Relaxed crystal structures

BaZnF4 (Cmc21), relaxed in PBE:
{"group": "Cmc2_1", "cell": {"a": 4.228, "b": 14.937, "c": 5.953}, "sites": [["Ba", "4a", 0, 0.1506, 0], ["Zn", "4a", 0, 0.4148, 0.0443], ["F", "4a", 0, 0.0787, 0.5666], ["F", "4a", 0, 0.3017, 0.2383], ["F", "4a", 0, 0.3363, 0.771], ["F", "4a", 0, 0.4684, 0.3798]]}

BaLu2NiO5 (Immm), relaxed in PBE:
{"group": "Immm", "cell": {"a": 3.761, "b": 5.709, "c": 11.245}, "sites": [["Ni", "2a", 0, 0, 0], ["Ba", "2c", 0.5, 0.5, 0], ["Lu", "4j", 0.5, 0, 0.2028], ["O", "8l", 0, 0.2394, 0.1513], ["O", "2b", 0.5, 0, 0]]}

BaLu2ZnO5 (Immm), no spin, relaxed in PBE:
{"group": "Immm", "cell": {"a": 3.717, "b": 5.751, "c": 11.595}, "sites": [["Zn", "2a", 0, 0, 0], ["Ba", "2c", 0.5, 0.5, 0], ["Lu", "4j", 0.5, 0, 0.2053], ["O", "8l", 0, 0.2436, 0.154], ["O", "2b", 0.5, 0, 0]]}

BaLu2O4 (Cmcm), relaxed in PBE:
{"group": "Cmcm", "cell": {"a": 3.387, "b": 11.171, "c": 11.354}, "sites": [["Ba", "4c", 0, 0.3886, 0.25], ["Lu", "8f", 0, 0.1348, 0.0704], ["O", "4c", 0, 0.0651, 0.25], ["O", "4b", 0, 0.5, 0], ["O", "8f", 0, 0.2399, 0.6015]]}

BaLu3O4N (Cmc21), relaxed in PBE:
{"group": "Cmc2_1", "cell": {"a": 3.367, "b": 11.235, "c": 14.291}, "sites": [["Ba", "4a", 0, 0.5214, 0.25], ["Lu", "4a", 0, 0.0069, 0.0048], ["Lu", "4a", 0, 0.263, 0.1123], ["Lu", "4a", 0, 0.2677, 0.396], ["O", "4a", 0, 0.198, 0.2538], ["N", "4a", 0, 0.6345, 0.0495], ["O", "4a", 0, 0.6379, 0.451], ["O", "4a", 0, 0.8933, 0.1304], ["O", "4a", 0, 0.8943, 0.3697]]}

BaYbHf2O6 (Pmc21), relaxed in PBE:
{"group": "Pmc2_1", "cell": {"a": 8.251, "b": 5.792, "c": 5.876}, "sites": [["Ba", "2a", 0, 0.7436, 0.01], ["Yb", "2b", 0.5, 0.7566, 0.9398], ["Hf", "4c", 0.2592, 0.7467, 0.4891], ["O", "2a", 0, 0.7979, 0.4885], ["O", "2b", 0.5, 0.6536, 0.526], ["O", "4c", 0.2276, 0.4644, 0.2774], ["O", "4c", 0.3039, 0.0337, 0.7091]]}

BaHo2ZnO5 (I4/mcm), relaxed in PBE:
{"group": "I4/mcm", "cell": {"a": 6.548, "c": 11.523}, "sites": [["Ba", "4a", 0, 0, 0.25], ["Ho", "8h", 0.1752, 0.6752, 0], ["Zn", "4b", 0, 0.5, 0.25], ["O", "4c", 0, 0, 0], ["O", "16l", 0.355, 0.855, 0.1261]]}
